CsAgH3 (I4/mmm)

This crystal was derived from KAuH3 (I4/mmm; itself a constructed crystal) by replacing Au by Ag, then replacing K by Cs.

How was it computed?
Our DFT code relaxed the cell in PBEsol, with our DFT code's soft PAW datasets, plane waves to 420 eV, Gaussian smearing of 0.1 eV. A copy was also relaxed with the hybrid HSE06 (our DFT code) and the machine-learned potential PET-OMat-S.

Computing times, on virtual CPUs of a shared Intel Xeon server
Method | k-points | One run
PBEsol (our DFT code) | 7×7×7 | 64 s on 1 CPU
r2SCAN (VASP) | 7×7×7 | not given
HSE06 (our DFT code) | 7×7×7 | 58 s on 8 CPUs
PET-OMat-S | n/a | under 1 s on 1 CPU
One run is the wall time to compute the 10-atom cell from scratch, at fixed geometry with those k-points, plus any analysis of its bands, orbitals and charges, which differs between methods.

Where are the atoms?
The crystal is tetragonal (I4/mmm). Its primitive cell in extended XYZ format, in Å:
10
Lattice="-3.0423 3.0423 4.6339 3.0423 -3.0423 4.6339 3.0423 3.0423 -4.6339" pbc="T T T"
H 0 0 1.696
H 0 0 7.572
H 1.862 1.862 0
H 1.181 1.181 4.634
H 1.181 -1.181 4.634
H -1.181 1.181 4.634
Cs 0 3.042 2.317
Cs 3.042 0 2.317
Ag 0 0 0
Ag 0 0 4.634

What does the calculation predict?
Band gap (eV): PBEsol gives 1.48, HSE06 gives 2.97
Formation energy (eV/atom): PBEsol gives −0.031, HSE06 gives 0.018, PET-OMat-S gives −0.010
Volume per atom (Å³): PBEsol gives 17.16, HSE06 gives 19.66, PET-OMat-S gives 19.51
Bulk modulus (GPa): PBEsol gives 14, HSE06 gives 10, PET-OMat-S gives 10
Harmonic-mean electron mass (m_e): PBEsol gives 0.856, HSE06 gives 1.252
Harmonic-mean hole mass (m_e): PBEsol gives 0.45, HSE06 gives 0.67

In PBEsol the gap is indirect; the valence edge is mainly H s, Ag d and Ag s.

What is known of its stability?
At 0 K, PBEsol finds no imaginary vibration at the zone centre, though PET-OMat-S finds a vibration that is very soft or unstable.